Relaxed structures: ScAgIn

In ScAgIn, a fraction x of the In atoms was replaced by Al. Every composition used one cell of 12 atoms with 4 of these sites, and the atoms and the lattice relaxed.

ScAgIn (Pm), relaxed in r2SCAN:
{"group": "Pm", "cell": {"a": 4.724, "b": 3.239, "c": 4.725, "beta": 119.98}, "sites": [["Ag", "1b", 0.2899, 0.5, 0.6451], ["In", "1b", 0.6232, 0.5, 0.3115], ["Sc", "1a", 0.9565, 0, 0.9782]]}

ScAgIn (started in Pm), relaxed in PBEsol (doubtful: it relaxed to a cell whose proportions differ from the given one's by over 8%):
{"group": "Amm2", "cell": {"a": 3.186, "b": 4.689, "c": 8.118}, "sites": [["Ag", "2b", 0.5, 0, 0.355], ["In", "2b", 0.5, 0, 0.6885], ["Sc", "2a", 0, 0, 0.0217]]}

ScAgIn (Pm), relaxed in r2SCAN+SOC:
{"group": "Pm", "cell": {"a": 4.721, "b": 3.24, "c": 4.722, "beta": 119.97}, "sites": [["Ag", "1b", 0.2899, 0.5, 0.6451], ["In", "1b", 0.6232, 0.5, 0.3115], ["Sc", "1a", 0.9565, 0, 0.9782]]}

ScAgIn (Pm), relaxed in HSE06:
{"group": "Pm", "cell": {"a": 4.726, "b": 3.268, "c": 4.732, "beta": 119.93}, "sites": [["Ag", "1b", 0.2901, 0.5, 0.6454], ["In", "1b", 0.6232, 0.5, 0.3115], ["Sc", "1a", 0.9564, 0, 0.978]]}

Sc4Ag4AlIn3 (Imm2), relaxed in PBEsol (doubtful: it relaxed to a cell whose proportions differ from the given one's by over 8%):
{"group": "Imm2", "cell": {"a": 4.635, "b": 12.7, "c": 8.046}, "sites": [["Ag", "2a", 0, 0, 0.368], ["Ag", "2b", 0, 0.5, 0.3448], ["Ag", "4d", 0, 0.2467, 0.3546], ["Al", "2a", 0, 0, 0.6913], ["In", "2b", 0, 0.5, 0.6867], ["In", "4d", 0, 0.2461, 0.6878], ["Sc", "4d", 0, 0.1243, 0.0171], ["Sc", "4d", 0, 0.3765, 0.0255]]}

Sc4Ag4AlIn3 (Imm2), relaxed in r2SCAN+SOC:
{"group": "Imm2", "cell": {"a": 4.667, "b": 12.907, "c": 8.098}, "sites": [["Ag", "2a", 0, 0, 0.3684], ["Ag", "2b", 0, 0.5, 0.3446], ["Ag", "4d", 0, 0.2464, 0.3545], ["Al", "2a", 0, 0, 0.6914], ["In", "2b", 0, 0.5, 0.6869], ["In", "4d", 0, 0.2458, 0.6877], ["Sc", "4d", 0, 0.1242, 0.0165], ["Sc", "4d", 0, 0.3768, 0.0261]]}

Sc4Ag4AlIn3 (Imm2), relaxed in HISS:
{"group": "Imm2", "cell": {"a": 4.671, "b": 13.039, "c": 8.087}, "sites": [["Ag", "2a", 0, 0, 0.3672], ["Ag", "2b", 0, 0.5, 0.3455], ["Ag", "4d", 0, 0.2464, 0.3542], ["Al", "2a", 0, 0, 0.6913], ["In", "2b", 0, 0.5, 0.6873], ["In", "4d", 0, 0.2456, 0.6878], ["Sc", "4d", 0, 0.124, 0.0163], ["Sc", "4d", 0, 0.3768, 0.0264]]}

Sc4Ag4AlIn3 (Imm2), relaxed in HSE06:
{"group": "Imm2", "cell": {"a": 4.678, "b": 13.024, "c": 8.107}, "sites": [["Ag", "2a", 0, 0, 0.368], ["Ag", "2b", 0, 0.5, 0.3452], ["Ag", "4d", 0, 0.2459, 0.3542], ["Al", "2a", 0, 0, 0.6914], ["In", "2b", 0, 0.5, 0.6873], ["In", "4d", 0, 0.2455, 0.6876], ["Sc", "4d", 0, 0.1241, 0.0157], ["Sc", "4d", 0, 0.3769, 0.0269]]}

Sc2Ag2AlIn (Pm), relaxed in r2SCAN:
{"group": "Pm", "cell": {"a": 4.622, "b": 6.425, "c": 4.628, "beta": 119.94}, "sites": [["Ag", "1a", 0.2901, 0, 0.6454], ["Ag", "1b", 0.29, 0.5, 0.6452], ["Al", "1b", 0.6232, 0.5, 0.3114], ["In", "1a", 0.6231, 0, 0.3115], ["Sc", "2c", 0.9564, 0.2553, 0.978]]}

Sc2Ag2AlIn (Pm), relaxed in PBEsol (doubtful: it relaxed to a cell whose proportions differ from the given one's by over 8%):
{"group": "Pm", "cell": {"a": 4.593, "b": 6.323, "c": 4.597, "beta": 119.96}, "sites": [["Ag", "1a", 0.3552, 0, 0.6451], ["Ag", "1b", 0.3551, 0.5, 0.6452], ["Al", "1a", 0.6884, 0, 0.3114], ["In", "1b", 0.6884, 0.5, 0.3115], ["Sc", "2c", 0.0217, 0.2454, 0.9781]]}

Sc2Ag2AlIn (Pm), relaxed in r2SCAN+SOC:
{"group": "Pm", "cell": {"a": 4.619, "b": 6.427, "c": 4.625, "beta": 119.94}, "sites": [["Ag", "1a", 0.29, 0, 0.6454], ["Ag", "1b", 0.29, 0.5, 0.6452], ["Al", "1b", 0.6232, 0.5, 0.3114], ["In", "1a", 0.6231, 0, 0.3115], ["Sc", "2c", 0.9564, 0.2553, 0.978]]}

Sc4Ag4Al3In (Imm2), relaxed in PBEsol (doubtful: it relaxed to a cell whose proportions differ from the given one's by over 8%):
{"group": "Imm2", "cell": {"a": 4.535, "b": 12.641, "c": 7.868}, "sites": [["Ag", "2a", 0, 0, 0.3681], ["Ag", "2b", 0, 0.5, 0.3445], ["Ag", "4d", 0, 0.2478, 0.3546], ["Al", "2a", 0, 0, 0.6913], ["Al", "4d", 0, 0.2471, 0.6879], ["In", "2b", 0, 0.5, 0.6865], ["Sc", "4d", 0, 0.1266, 0.017], ["Sc", "4d", 0, 0.3742, 0.0257]]}

Sc4Ag4Al3In (Imm2), relaxed in r2SCAN+SOC:
{"group": "Imm2", "cell": {"a": 4.561, "b": 12.838, "c": 7.908}, "sites": [["Ag", "2a", 0, 0, 0.3683], ["Ag", "2b", 0, 0.5, 0.3442], ["Ag", "4d", 0, 0.2478, 0.3546], ["Al", "2a", 0, 0, 0.6913], ["Al", "4d", 0, 0.2468, 0.6879], ["In", "2b", 0, 0.5, 0.6865], ["Sc", "4d", 0, 0.1268, 0.0166], ["Sc", "4d", 0, 0.3741, 0.0262]]}

Sc4Ag4Al3In (Imm2), relaxed in HISS:
{"group": "Imm2", "cell": {"a": 4.57, "b": 12.948, "c": 7.905}, "sites": [["Ag", "2a", 0, 0, 0.3673], ["Ag", "2b", 0, 0.5, 0.3446], ["Ag", "4d", 0, 0.2482, 0.3545], ["Al", "2a", 0, 0, 0.691], ["Al", "4d", 0, 0.2472, 0.6881], ["In", "2b", 0, 0.5, 0.6867], ["Sc", "4d", 0, 0.1267, 0.0172], ["Sc", "4d", 0, 0.374, 0.0258]]}

Sc4Ag4Al3In (Imm2), relaxed in HSE06:
{"group": "Imm2", "cell": {"a": 4.572, "b": 12.949, "c": 7.915}, "sites": [["Ag", "2a", 0, 0, 0.3679], ["Ag", "2b", 0, 0.5, 0.3443], ["Ag", "4d", 0, 0.2478, 0.3544], ["Al", "2a", 0, 0, 0.6912], ["Al", "4d", 0, 0.247, 0.688], ["In", "2b", 0, 0.5, 0.6867], ["Sc", "4d", 0, 0.1268, 0.0167], ["Sc", "4d", 0, 0.374, 0.0262]]}

ScAgAl (Amm2), relaxed in r2SCAN+SOC:
{"group": "Amm2", "cell": {"a": 3.205, "b": 4.511, "c": 7.797}, "sites": [["Ag", "2b", 0.5, 0, 0.2897], ["Al", "2b", 0.5, 0, 0.6233], ["Sc", "2a", 0, 0, 0.9566]]}

ScAgAl (Amm2), relaxed in HISS:
{"group": "Amm2", "cell": {"a": 3.23, "b": 4.518, "c": 7.802}, "sites": [["Ag", "2b", 0.5, 0, 0.3548], ["Al", "2b", 0.5, 0, 0.6885], ["Sc", "2a", 0, 0, 0.0219]]}
